Relaxed structures from a DFT study of these cases:
- MoOCl4 adsorbed on a full inhibitor layer of butylphosphonic acid (bound by BuPO3H2 + OH* → PC4H10O3* + H2O; 5.4 per nm²) on amorphous Al2O3 with 7.2 OH per nm²
- the reaction [C4H9O3P]H* + MoOCl4 → [C4H9O3P]MoOCl3* + HCl at a full inhibitor layer of butylphosphonic acid (bound by BuPO3H2 + OH* → PC4H10O3* + H2O; 5.4 per nm²) on amorphous Al2O3 with 7.2 OH per nm²
- the reaction O-H* + MoOCl4 → O-MoOCl3* + HCl at a full inhibitor layer of butylphosphonic acid (bound by BuPO3H2 + OH* → PC4H10O3* + H2O; 5.4 per nm²) on amorphous Al2O3 with 7.2 OH per nm²
- MoOCl4 adsorbed on a full inhibitor layer of butylphosphonic acid (bound by BuPO3H2 + OH* → PC4H10O3* + H2O; 5.4 per nm²), less one molecule per cell, on amorphous Al2O3 with 7.2 OH per nm²
- the reaction [C4H9O3P]H* + MoOCl4 → [C4H9O3P]MoOCl3* + HCl at a full inhibitor layer of butylphosphonic acid (bound by BuPO3H2 + OH* → PC4H10O3* + H2O; 5.4 per nm²), less one molecule per cell, on amorphous Al2O3 with 7.2 OH per nm²
- the reaction O-H* + MoOCl4 → O-MoOCl3* + HCl at a full inhibitor layer of butylphosphonic acid (bound by BuPO3H2 + OH* → PC4H10O3* + H2O; 5.4 per nm²), less one molecule per cell, on amorphous Al2O3 with 7.2 OH per nm²

They can include metastable forms and reference structures, such as a clean host or a free molecule. Learned potentials proposed many of the starting structures, and made any amorphous part.

A slab (Al36C20Cl3H58MoO72P5), relaxed in r2SCAN+rVV10 with the first 52 atoms held:
195
Lattice="10.3634 0 0 -0.0736 10.699 0 0 0 32.5" pbc="T T F"
H 0.559 4.656 6
H 9.607 0.713 6.199
H 5.632 10.403 6.731
O 0.467 5.129 6.829
O 9.748 10.666 6.761
H 9.216 6.821 7.071
O 5.081 10.394 7.52
H 5.85 3.325 7.611
H 1.074 0.032 7.696
O 8.667 6.339 7.703
O 9.895 2.857 7.856
O 7.309 9.059 7.923
O 7.394 1.112 8.008
O 5.21 2.731 8.013
O 2.407 3.369 8.13
Al 9.449 4.684 8.081
Al 1.776 5.05 8.104
O 2.843 6.349 8.106
Al 8.641 10.293 8.097
O 1.708 0.529 8.281
Al 1.059 2.227 8.485
Al 5.694 1.061 8.626
O 7.882 4.029 8.639
O 9.609 8.793 8.656
Al 8.473 2.212 8.85
Al 5.698 9.097 8.78
Al 8.071 7.672 8.858
O 3.776 9.044 9.201
Al 3.864 3.176 9.336
O 0.419 4.942 9.326
O 9.387 0.712 9.424
Al 3.141 7.388 9.432
O 4.031 1.361 9.509
O 6.329 7.542 9.528
Al 2.936 10.63 9.5
O 5.972 10.427 9.972
Al 6.879 4.149 10.114
O 0.801 2.328 10.245
O 5.134 4.168 10.174
Al 10.305 8.272 10.16
O 1.593 7.613 10.329
O 9.011 7.104 10.36
O 7.605 2.534 10.503
O 2.728 4.054 10.619
Al 0.226 0.58 10.739
O 4.096 6.629 10.674
Al 0.954 4.024 10.781
O 1.936 10.629 10.955
O 7.274 5.504 11.122
Al 5.875 6.843 11.183
O 9.971 9.604 11.252
Al 4.009 4.947 11.604
Al 8.899 5.93 11.709
Al 5.78 10.226 11.691
O 10.06 4.512 11.937
Al 8.147 1.948 12.087
Al 2.019 7.28 12.09
O 6.218 8.513 12.211
O 9.808 1.367 12.264
O 4.343 0.215 12.385
O 7.082 0.528 12.523
O 2.496 5.615 12.555
O 5.291 5.877 12.619
O 0.312 7.459 12.649
O 4.511 3.445 12.662
Al 2.484 10.361 12.68
Al 10.076 9.147 12.894
O 2.769 8.58 13.031
Al 4.007 1.833 13.18
O 7.57 3.141 13.289
O 2.323 1.501 13.351
O 0.84 10.29 13.44
O 8.706 5.931 13.486
Al 0.547 1.314 13.834
Al 5.926 3.531 13.791
Al 9.718 4.439 13.808
Al 7.018 8.589 13.838
O 8.747 8.609 13.866
Al 6.703 0.8 14.235
Al 2.311 5.322 14.297
Al 5.086 6.188 14.294
O 5.359 1.884 14.377
O 10.093 2.826 14.445
Al 9.927 7.035 14.362
O 0.625 5.512 14.51
O 3.453 6.615 14.729
O 6.303 7.325 14.829
O 6.312 9.888 14.839
O 5.603 4.709 15.038
Al 2.74 8.285 15.023
O 8.195 1.119 15.066
O 2.86 3.86 15.11
O 0.92 8.144 15.103
O 3.653 9.718 15.366
H 6.738 6.936 15.645
H 8.445 0.319 15.673
O 0.677 0.657 15.65
Al 8.784 2.703 15.808
O 9.024 4.505 15.858
H 2.071 1.269 15.999
O 9.214 6.984 16.045
H 0.632 8.281 16.014
Al 5.137 9.724 16.213
O 2.925 1.663 16.358
O 7.08 3.052 16.455
P 3.087 3.2 16.488
P 8.644 5.749 16.708
H 6.608 2.261 16.754
O 7.124 5.887 16.773
O 8.938 10.27 16.803
P 10.186 0.528 16.941
Al 5.874 4.528 16.884
O 2.758 7.674 16.883
O 4.484 3.348 17.04
H 0.921 3.899 17.114
H 7.112 0.011 17.185
O 9.676 1.98 17.201
O 6.159 0.216 17.338
O 5.154 8.324 17.313
O 4.555 5.892 17.454
C 1.887 3.885 17.626
P 4.02 7.32 17.662
H 2.188 4.929 17.769
H 1.908 0.396 17.911
H 1.026 9.561 17.935
C 0.893 10.622 18.18
C 9.24 5.591 18.376
H -0.038 5.719 18.368
O 6.413 4.268 18.683
H 9.02 4.566 18.692
H 1.151 2.263 18.768
C 1.812 3.102 18.942
H 4.143 4.979 19.016
H 8.764 7.617 18.963
Cl 3.849 10.508 19.073
H 2.791 2.691 19.192
H 7.476 6.467 19.227
C 8.558 6.599 19.306
C 3.448 7.397 19.375
H 2.782 8.259 19.428
Mo 6.091 0.272 19.541
Cl 8.044 1.437 19.462
H 2.781 6.528 19.453
O 6.759 9.473 19.498
O 5.303 2.189 19.647
C 0.71 0.1 19.678
P 5.592 3.681 19.801
H 0.088 0.976 19.869
O 4.222 4.463 19.852
H 0.21 4.044 20.034
H 9.392 9.414 20.01
C 1.285 3.891 20.139
H 1.671 0.331 20.151
H 1.738 4.887 20.155
H 0.628 8.712 20.173
C 0.034 9.607 20.395
H 5.127 6.594 20.476
C 4.406 7.41 20.556
H 4.988 8.33 20.557
C 8.978 6.434 20.763
H 10.031 6.713 20.887
H 8.921 5.373 21.033
C 6.327 3.932 21.408
H 6.719 4.951 21.44
C 1.565 3.202 21.468
H 7.182 3.252 21.483
H 8.13 8.309 21.472
H 1.027 2.256 21.552
H 2.631 2.989 21.574
H 7.053 6.945 21.617
C 8.098 7.244 21.706
Cl 5.837 0.196 21.828
H 3.064 6.362 21.866
C 3.637 7.298 21.869
H 2.898 8.108 21.91
C 0.001 9.852 21.898
H 9.667 10.658 22.145
H 1.262 3.83 22.31
H 0.99 10.15 22.258
H 4.862 2.72 22.438
H 4.545 4.443 22.506
H 10.059 8.967 22.455
C 5.342 3.695 22.555
H 8.395 7.116 22.75
H 5.242 6.533 23.115
C 4.529 7.36 23.1
H 5.105 8.288 23.12
C 6.026 3.756 23.914
H 6.787 2.969 23.966
H 6.562 4.707 24.01
H 3.943 7.307 24.02
H 4.498 2.651 24.981
H 4.293 4.402 25.042
C 5.035 3.6 25.059
H 5.533 3.624 26.029

A slab (Al36C20H59O71P5), relaxed in r2SCAN+rVV10 with the first 52 atoms held:
191
Lattice="10.3634 0 0 -0.0736 10.699 0 0 0 32.5" pbc="T T F"
H 0.559 4.656 6
H 9.607 0.713 6.199
H 5.632 10.403 6.731
O 0.467 5.129 6.829
O 9.748 10.666 6.761
H 9.216 6.821 7.071
O 5.081 10.394 7.52
H 5.85 3.325 7.611
H 1.074 0.032 7.696
O 8.667 6.339 7.703
O 9.895 2.857 7.856
O 7.309 9.059 7.923
O 7.394 1.112 8.008
O 5.21 2.731 8.013
O 2.407 3.369 8.13
Al 9.449 4.684 8.081
Al 1.776 5.05 8.104
O 2.843 6.349 8.106
Al 8.641 10.293 8.097
O 1.708 0.529 8.281
Al 1.059 2.227 8.485
Al 5.694 1.061 8.626
O 7.882 4.029 8.639
O 9.609 8.793 8.656
Al 8.473 2.212 8.85
Al 5.698 9.097 8.78
Al 8.071 7.672 8.858
O 3.776 9.044 9.201
Al 3.864 3.176 9.336
O 0.419 4.942 9.326
O 9.387 0.712 9.424
Al 3.141 7.388 9.432
O 4.031 1.361 9.509
O 6.329 7.542 9.528
Al 2.936 10.63 9.5
O 5.972 10.427 9.972
Al 6.879 4.149 10.114
O 0.801 2.328 10.245
O 5.134 4.168 10.174
Al 10.305 8.272 10.16
O 1.593 7.613 10.329
O 9.011 7.104 10.36
O 7.605 2.534 10.503
O 2.728 4.054 10.619
Al 0.226 0.58 10.739
O 4.096 6.629 10.674
Al 0.954 4.024 10.781
O 1.936 10.629 10.955
O 7.274 5.504 11.122
Al 5.875 6.843 11.183
O 9.971 9.604 11.252
Al 4.009 4.947 11.604
Al 8.891 5.928 11.688
Al 5.819 10.247 11.705
O 10.018 4.482 11.882
Al 8.182 1.945 12.083
Al 1.998 7.261 12.08
O 6.217 8.512 12.194
O 9.849 1.384 12.283
O 4.355 0.196 12.382
O 2.447 5.59 12.523
O 7.131 0.541 12.557
O 5.262 5.906 12.644
O 0.284 7.436 12.635
O 4.555 3.457 12.66
Al 2.478 10.374 12.665
Al 10.058 9.139 12.904
O 2.746 8.557 13.059
Al 4.062 1.834 13.166
O 7.7 3.243 13.236
O 2.369 1.467 13.367
O 8.643 5.875 13.451
O 0.839 10.274 13.459
Al 9.583 4.307 13.685
Al 6.016 3.538 13.767
Al 6.984 8.549 13.826
O 8.712 8.584 13.847
Al 0.566 1.316 13.911
Al 6.838 0.789 14.326
O 5.465 1.884 14.307
Al 2.216 5.245 14.25
Al 9.861 6.935 14.318
O 0.519 5.403 14.438
Al 5.064 6.117 14.354
O 10.058 2.819 14.532
O 3.38 6.542 14.704
O 6.21 9.865 14.763
O 6.278 7.298 14.853
O 5.733 4.686 15.042
Al 2.644 8.18 14.966
O 2.805 3.799 15.053
O 0.856 8.063 15.096
O 8.218 1.102 15.251
O 3.457 9.824 15.298
H 2.84 10.536 15.571
O 0.763 0.656 15.665
H 6.742 6.977 15.664
O 9.118 6.911 15.943
Al 8.806 2.646 15.993
H 0.514 8.245 15.981
Al 5.089 9.861 16.136
H 8.564 10.492 16.194
O 3.065 1.662 16.372
P 3.117 3.216 16.447
O 9.21 4.424 16.403
H 4.028 1.31 16.638
H 6.549 2.265 16.639
O 7.103 3.06 16.574
O 2.839 7.803 16.827
O 5.27 0.676 16.933
P 8.729 5.789 16.897
O 9.203 10.091 16.867
P 0.013 0.518 16.973
O 4.49 3.486 16.965
Al 5.93 4.539 16.986
O 7.208 5.839 17.027
O 4.669 6.036 17.152
O 5.206 8.495 17.195
O 9.72 1.853 17.363
H 0.948 3.423 17.41
H 1.885 4.913 17.495
P 4.146 7.399 17.534
C 1.937 3.826 17.633
H 5.388 0.958 17.894
H 1.372 9.632 17.924
H 1.976 0.567 18.269
H 0.193 6.219 18.339
C 1.022 10.618 18.257
C 9.47 6.33 18.441
H 9.271 7.409 18.427
O 6.143 4.162 18.823
H 2.81 2.443 19.049
C 2.41 3.464 19.045
O 5.393 1.691 19.256
H 3.258 4.102 19.308
C 3.824 7.474 19.288
H 2.96 6.821 19.469
H 3.502 8.495 19.508
H 9.796 9.997 19.596
C 0.396 10.517 19.649
C 8.977 5.733 19.748
H 8.292 2.419 19.832
H 0.444 3.01 19.775
P 5.981 2.974 19.756
H 9.249 4.678 19.792
H 7.885 5.768 19.783
H 5.344 6.076 19.895
H 0.26 0.823 20.028
H 5.824 7.763 20.034
C 1.326 3.571 20.106
H 1.01 4.613 20.201
C 4.989 7.069 20.184
H 1.444 8.75 20.229
H 2.326 10.229 20.549
C 7.54 2.663 20.591
C 1.329 9.774 20.6
H 0.277 6.643 20.776
C 9.567 6.481 20.942
O 5.052 3.521 20.968
H 9.121 7.482 20.984
H 7.295 0.592 21.145
H 7.844 3.6 21.065
H 4.377 2.867 21.176
H 2.208 2.048 21.372
C 1.794 3.059 21.462
C 7.42 1.559 21.641
C 4.579 7.058 21.652
H 3.722 6.383 21.773
H 2.563 3.711 21.884
H 4.231 8.056 21.945
H 9.524 1.325 21.998
C 0.857 9.737 22.044
H 10.206 9.339 22.118
H 6.515 1.717 22.237
H 0.978 3.009 22.185
H 9.876 4.795 22.261
H 6.009 5.588 22.308
C 9.372 5.764 22.27
H 6.583 7.254 22.448
H 0.927 0.035 22.487
H 8.316 5.586 22.475
C 8.617 1.513 22.582
C 5.71 6.607 22.561
H 1.508 9.104 22.652
H 8.748 2.5 23.04
H 9.779 6.344 23.102
H 8.228 10.168 23.239
H 5.419 6.62 23.612
C 8.463 0.461 23.67
H 9.345 0.404 24.31
H 7.603 0.687 24.304

A slab (Al36C20H59O71P5), relaxed in r2SCAN+rVV10 with the first 52 atoms held:
191
Lattice="10.3634 0 0 -0.0736 10.699 0 0 0 32.5" pbc="T T F"
H 0.559 4.656 6
H 9.607 0.713 6.199
H 5.632 10.403 6.731
O 0.467 5.129 6.829
O 9.748 10.666 6.761
H 9.216 6.821 7.071
O 5.081 10.394 7.52
H 5.85 3.325 7.611
H 1.074 0.032 7.696
O 8.667 6.339 7.703
O 9.895 2.857 7.856
O 7.309 9.059 7.923
O 7.394 1.112 8.008
O 5.21 2.731 8.013
O 2.407 3.369 8.13
Al 9.449 4.684 8.081
Al 1.776 5.05 8.104
O 2.843 6.349 8.106
Al 8.641 10.293 8.097
O 1.708 0.529 8.281
Al 1.059 2.227 8.485
Al 5.694 1.061 8.626
O 7.882 4.029 8.639
O 9.609 8.793 8.656
Al 8.473 2.212 8.85
Al 5.698 9.097 8.78
Al 8.071 7.672 8.858
O 3.776 9.044 9.201
Al 3.864 3.176 9.336
O 0.419 4.942 9.326
O 9.387 0.712 9.424
Al 3.141 7.388 9.432
O 4.031 1.361 9.509
O 6.329 7.542 9.528
Al 2.936 10.63 9.5
O 5.972 10.427 9.972
Al 6.879 4.149 10.114
O 0.801 2.328 10.245
O 5.134 4.168 10.174
Al 10.305 8.272 10.16
O 1.593 7.613 10.329
O 9.011 7.104 10.36
O 7.605 2.534 10.503
O 2.728 4.054 10.619
Al 0.226 0.58 10.739
O 4.096 6.629 10.674
Al 0.954 4.024 10.781
O 1.936 10.629 10.955
O 7.274 5.504 11.122
Al 5.875 6.843 11.183
O 9.971 9.604 11.252
Al 4.009 4.947 11.604
Al 8.897 5.915 11.695
Al 5.824 10.241 11.698
O 10.042 4.497 11.924
Al 8.19 1.956 12.088
Al 2.017 7.276 12.086
O 6.231 8.512 12.191
O 9.845 1.36 12.272
O 4.361 0.192 12.369
O 7.127 0.542 12.541
O 2.472 5.603 12.531
O 4.546 3.448 12.645
O 5.266 5.899 12.636
O 0.321 7.483 12.663
Al 2.492 10.37 12.657
Al 10.06 9.169 12.903
Al 4.062 1.827 13.147
O 2.78 8.567 13.067
O 7.672 3.221 13.257
O 2.378 1.468 13.356
O 8.68 5.938 13.462
O 0.863 10.276 13.456
Al 5.993 3.526 13.752
Al 9.614 4.378 13.809
Al 7 8.561 13.821
Al 0.587 1.314 13.881
O 8.731 8.621 13.875
Al 6.814 0.788 14.296
O 5.439 1.875 14.312
Al 2.254 5.266 14.258
Al 5.07 6.13 14.34
Al 9.904 7.004 14.329
O 10.101 2.798 14.472
O 0.576 5.477 14.475
O 3.397 6.574 14.711
O 6.293 7.298 14.818
O 6.204 9.869 14.761
O 5.69 4.669 15.018
Al 2.668 8.205 14.979
O 2.82 3.814 15.074
O 0.89 8.118 15.134
O 8.203 1.074 15.211
O 3.47 9.844 15.318
H 6.728 6.962 15.648
H 2.848 10.554 15.583
O 0.743 0.655 15.653
Al 8.763 2.625 15.857
O 9.016 4.467 15.861
O 9.203 6.964 16.006
H 0.57 8.261 16.033
Al 5.103 9.869 16.146
H 8.552 10.509 16.249
O 3.052 1.669 16.389
P 3.122 3.222 16.465
O 7.106 3.062 16.587
H 4.002 1.307 16.686
P 8.677 5.724 16.701
H 6.577 2.268 16.762
O 7.171 5.879 16.842
Al 5.904 4.556 16.923
O 2.871 7.832 16.882
P 0.003 0.608 16.97
O 5.235 0.657 17.002
O 4.495 3.466 17.001
O 9.188 10.179 16.953
O 4.653 6.022 17.063
O 5.261 8.464 17.146
O 9.712 1.971 17.279
H 0.952 3.468 17.425
H 1.916 4.95 17.463
P 4.196 7.386 17.524
C 1.945 3.868 17.641
H 5.435 0.968 17.929
H 1.37 9.777 17.982
H 1.987 0.724 18.208
C 1.106 0.083 18.267
C 9.365 5.668 18.345
H 0.072 5.87 18.263
H 8.655 7.682 18.721
O 6.179 4.349 18.767
H 9.243 4.662 18.753
C 2.399 3.572 19.074
H 2.651 2.508 19.172
C 8.666 6.71 19.23
O 5.627 1.837 19.279
H 3.332 4.109 19.26
H 7.622 6.407 19.347
C 4.07 7.372 19.32
H 3.011 7.254 19.579
H 4.201 9.518 19.615
C 0.544 0.07 19.686
P 6.118 3.175 19.732
H 4.585 6.465 19.655
H 5.727 8.681 19.74
H 9.922 10.164 19.73
H 8.45 2.744 19.761
H 0.26 1.087 19.979
H 0.435 3.422 19.951
C 4.666 8.605 20.002
C 1.381 3.942 20.144
H 1.159 5.012 20.081
H 1.766 9.196 20.331
H 2.511 0.097 20.544
C 7.722 3.028 20.529
H -0.048 7.289 20.499
C 9.307 6.869 20.604
C 1.514 10.214 20.65
O 5.172 3.703 20.937
H 7.995 4.024 20.895
H 9.434 5.885 21.069
H 8.335 8.752 21.076
H 4.572 3.003 21.212
H 7.656 1.005 21.256
C 1.88 3.618 21.545
C 8.46 7.755 21.508
C 4.516 8.555 21.516
H 2.128 2.553 21.634
H 7.462 7.328 21.636
C 7.706 2.015 21.674
H 4.714 0.003 21.792
H 2.776 4.198 21.779
H 3.457 8.449 21.771
H 5.008 7.653 21.897
H 9.824 1.986 22.024
H 6.169 9.866 22.011
C 1.075 10.203 22.105
H 0.14 9.655 22.23
C 5.095 9.791 22.192
H 6.794 2.146 22.268
H 1.129 3.842 22.304
H 0.989 0.517 22.478
H 8.903 7.871 22.499
C 8.906 2.138 22.601
H 1.827 9.734 22.743
H 8.958 3.162 22.988
H 4.937 9.774 23.272
H 8.768 0.126 23.396
C 8.84 1.154 23.76
H 9.721 1.218 24.401
H 7.961 1.346 24.379

A slab (Al36C20Cl4H59MoO72P5), relaxed in r2SCAN+rVV10 with the first 52 atoms held:
197
Lattice="10.3634 0 0 -0.0736 10.699 0 0 0 32.5" pbc="T T F"
H 0.559 4.656 6
H 9.607 0.713 6.199
H 5.632 10.403 6.731
O 0.467 5.129 6.829
O 9.748 10.666 6.761
H 9.216 6.821 7.071
O 5.081 10.394 7.52
H 5.85 3.325 7.611
H 1.074 0.032 7.696
O 8.667 6.339 7.703
O 9.895 2.857 7.856
O 7.309 9.059 7.923
O 7.394 1.112 8.008
O 5.21 2.731 8.013
O 2.407 3.369 8.13
Al 9.449 4.684 8.081
Al 1.776 5.05 8.104
O 2.843 6.349 8.106
Al 8.641 10.293 8.097
O 1.708 0.529 8.281
Al 1.059 2.227 8.485
Al 5.694 1.061 8.626
O 7.882 4.029 8.639
O 9.609 8.793 8.656
Al 8.473 2.212 8.85
Al 5.698 9.097 8.78
Al 8.071 7.672 8.858
O 3.776 9.044 9.201
Al 3.864 3.176 9.336
O 0.419 4.942 9.326
O 9.387 0.712 9.424
Al 3.141 7.388 9.432
O 4.031 1.361 9.509
O 6.329 7.542 9.528
Al 2.936 10.63 9.5
O 5.972 10.427 9.972
Al 6.879 4.149 10.114
O 0.801 2.328 10.245
O 5.134 4.168 10.174
Al 10.305 8.272 10.16
O 1.593 7.613 10.329
O 9.011 7.104 10.36
O 7.605 2.534 10.503
O 2.728 4.054 10.619
Al 0.226 0.58 10.739
O 4.096 6.629 10.674
Al 0.954 4.024 10.781
O 1.936 10.629 10.955
O 7.274 5.504 11.122
Al 5.875 6.843 11.183
O 9.971 9.604 11.252
Al 4.009 4.947 11.604
Al 8.894 5.923 11.691
Al 5.812 10.252 11.701
O 10.028 4.482 11.896
Al 8.181 1.956 12.086
Al 1.998 7.262 12.084
O 6.216 8.515 12.178
O 9.845 1.38 12.281
O 4.35 0.202 12.379
O 7.124 0.55 12.541
O 2.458 5.596 12.536
O 5.266 5.902 12.642
O 0.289 7.442 12.643
O 4.543 3.464 12.667
Al 2.478 10.372 12.668
Al 10.063 9.142 12.902
O 2.747 8.553 13.068
Al 4.05 1.84 13.165
O 7.671 3.234 13.246
O 2.361 1.472 13.363
O 8.654 5.878 13.453
O 0.843 10.274 13.461
Al 9.608 4.327 13.719
Al 5.996 3.546 13.784
Al 6.991 8.568 13.8
O 8.716 8.597 13.843
Al 0.565 1.317 13.908
Al 6.821 0.809 14.3
O 5.441 1.889 14.32
Al 2.231 5.254 14.265
Al 5.078 6.123 14.347
Al 9.854 6.951 14.329
O 10.061 2.814 14.523
O 0.535 5.428 14.459
O 3.399 6.549 14.725
O 6.197 9.881 14.718
O 6.314 7.29 14.804
Al 2.639 8.18 14.986
O 2.804 3.803 15.067
O 5.721 4.694 15.069
O 0.849 8.065 15.119
O 8.187 1.118 15.24
O 3.428 9.84 15.287
H 6.76 7.038 15.64
H 2.807 10.545 15.57
O 0.751 0.653 15.662
O 9.058 6.925 15.935
Al 8.776 2.647 15.982
H 0.507 8.267 16
Al 5.075 9.873 16.081
H 8.536 10.506 16.159
O 9.156 4.435 16.284
O 3.047 1.657 16.372
P 3.108 3.212 16.461
H 3.994 1.304 16.648
O 7.085 3.057 16.644
H 6.528 2.263 16.689
O 9.168 10.096 16.831
O 5.256 0.649 16.945
P 8.706 5.778 16.876
O 2.844 7.81 16.851
P 10.349 0.514 16.962
O 4.484 3.466 16.979
Al 5.899 4.544 17.036
O 5.249 8.439 17.018
O 7.196 5.814 17.096
O 9.697 1.855 17.344
O 4.637 6.019 17.28
H 0.938 3.461 17.392
P 4.172 7.433 17.538
H 1.941 4.903 17.57
C 1.938 3.81 17.653
H 5.35 0.889 17.909
H 1.383 9.649 17.901
H 0.23 6.079 18.284
C 0.951 10.589 18.27
H 1.86 0.583 18.399
C 9.515 6.227 18.409
H 9.357 7.313 18.453
O 6.059 4.124 18.915
H 2.852 2.361 18.983
C 2.371 3.342 19.051
O 5.3 1.657 19.307
C 4.017 7.802 19.273
H 3.63 8.827 19.314
H 3.153 4.011 19.424
H 6.155 8.103 19.428
H 9.659 9.79 19.414
H 8.241 2.254 19.573
H 0.382 2.738 19.561
C 0.217 10.354 19.593
H 9.231 4.513 19.662
C 9.006 5.58 19.686
H 7.916 5.663 19.729
H 3.253 7.157 19.716
P 6.003 2.882 19.777
H 10.349 0.617 20.016
C 1.219 3.256 20.04
C 5.336 7.71 20.042
H 5.569 6.658 20.233
H 1.256 8.586 20.221
H 0.866 4.261 20.28
C 7.614 2.463 20.448
C 1.085 9.601 20.597
H 2.073 10.074 20.653
H 0.349 6.279 20.811
H 8.023 3.357 20.923
C 9.621 6.232 20.919
H 8.145 0.442 21.035
H 9.283 7.273 20.955
H 2.118 1.594 21.121
O 5.201 3.386 21.13
H 5.188 9.562 21.115
C 1.602 2.535 21.32
C 5.271 8.493 21.349
C 7.581 1.285 21.446
H 6.558 0.917 21.57
H 7.404 8.538 21.732
H 2.267 3.158 21.926
Cl 3.478 5.608 21.946
H 4.358 8.226 21.891
H 0.741 2.326 21.956
H 9.828 9.116 21.954
C 0.466 9.553 21.984
C 9.268 5.527 22.219
C 6.479 8.239 22.235
H 9.702 4.524 22.255
H 8.186 5.423 22.332
H 0.377 10.556 22.406
H 6.562 7.176 22.48
H 9.199 1.948 22.704
H 1.068 8.958 22.673
C 8.145 1.667 22.811
Mo 4.599 3.795 22.82
H 9.639 6.076 23.086
H 7.637 2.568 23.169
H 6.419 8.792 23.172
Cl 4.47 1.556 23.296
O 5.971 4.372 23.549
H 8.486 10.367 23.547
C 8.016 0.565 23.85
H 6.969 0.289 23.992
Cl 3.128 4.068 24.635
H 8.411 0.887 24.813
Cl 1.042 1.206 24.947
H 1.878 2.189 24.861
